Relaxed structures from a DFT study of the reaction SiH4* + Cl* → SiH3* + HCl* on Co/Si-terminated CoSi(100) precovered with 8.5 Cl per nm²

They can include metastable forms and reference structures, such as a clean host or a free molecule. Learned potentials proposed many of the starting structures, and made any amorphous part.

A slab (Cl10Co48Si48), relaxed in rev-vdW-DF2 with the first 48 atoms held:
106
Lattice="12.4992 0 0 -3.1248 9.3744 0 0 0 25" pbc="T T F"
Co 0 2.219 6
Co 6.25 2.219 6
Co 3.125 5.344 6
Co 9.374 5.344 6
Co 0 8.469 6
Co 6.25 8.469 6
Si 0.983 0 6.055
Si 7.232 0 6.055
Si 4.107 3.125 6.055
Si 10.357 3.125 6.055
Si 0.983 6.25 6.055
Si 7.232 6.25 6.055
Si 4.687 0.58 6.874
Si 10.937 0.58 6.874
Co 2.468 1.562 6.929
Co 8.718 1.562 6.929
Si 1.562 3.704 6.874
Si 7.812 3.704 6.874
Co -0.657 4.687 6.929
Co 5.593 4.687 6.929
Si -1.562 6.829 6.874
Si 4.687 6.829 6.874
Co 2.468 7.812 6.929
Co 8.718 7.812 6.929
Co 4.687 2.468 8.21
Co 10.937 2.468 8.21
Co 1.562 5.593 8.21
Co 7.812 5.593 8.21
Co -1.562 8.718 8.21
Co 4.687 8.718 8.21
Si 0.58 1.562 8.264
Si 6.829 1.562 8.264
Si 3.704 4.687 8.264
Si 9.954 4.687 8.264
Si 0.58 7.812 8.264
Si 6.829 7.812 8.264
Co 5.344 0 9.139
Co 11.594 0 9.139
Si 3.125 0.983 9.084
Si 9.374 0.983 9.084
Co 2.219 3.125 9.139
Co 8.469 3.125 9.139
Si 0 4.107 9.084
Si 6.25 4.107 9.084
Co -0.906 6.25 9.139
Co 5.344 6.25 9.139
Si 3.125 7.232 9.084
Si 9.374 7.232 9.084
Co 0.01 2.202 10.422
Co 6.229 2.205 10.434
Co 3.14 5.346 10.405
Co 9.4 5.362 10.409
Co 0.027 8.471 10.407
Co 6.273 8.476 10.422
Si 4.106 3.103 10.533
Si 10.352 3.122 10.487
Si 0.994 6.253 10.459
Si 7.237 6.25 10.483
Si -2.135 9.366 10.476
Si 4.108 9.361 10.488
Si 4.704 0.527 11.335
Si 10.944 0.582 11.32
Co 8.741 1.538 11.332
Si 1.559 3.682 11.286
Si 7.776 3.671 11.332
Co -0.657 4.667 11.308
Co 5.613 4.651 11.334
Si -1.518 6.796 11.295
Si 4.703 6.805 11.311
Co 2.497 7.769 11.334
Co 2.488 1.523 11.354
Co 8.705 7.837 11.415
Co 1.581 5.59 12.523
Co 7.901 5.596 12.549
Co -1.547 8.672 12.545
Co 10.958 2.472 12.611
Co 4.713 8.722 12.594
Si 6.8 1.548 12.697
Co 4.576 2.349 12.717
Si 3.716 4.727 12.714
Si 0.596 1.494 12.762
Si 9.974 4.628 12.812
Si 0.607 7.758 12.811
Si 6.826 7.826 12.771
Co 2.186 3.035 13.393
Co 5.407 6.21 13.4
Si 9.353 0.914 13.55
Co 8.396 3.092 13.49
Si 0.078 4.044 13.514
Co -0.867 6.109 13.508
Si 9.525 7.068 13.483
Co 2.293 9.201 13.464
Si 3.142 0.732 13.65
Co 11.523 0.047 13.668
Si 3.261 7.102 13.739
Si 6.622 4.416 14.045
Cl 5.061 3.078 14.852
Cl 1.26 3.592 15.349
Cl 11.624 1.359 15.416
Cl 8.546 1.87 15.403
Cl 8.777 7.696 15.362
Cl 5.808 0.128 15.548
Cl 6.139 5.846 15.65
Cl 2.585 0.544 15.652
Cl -0.802 6.243 15.657
Cl 2.827 6.388 15.664
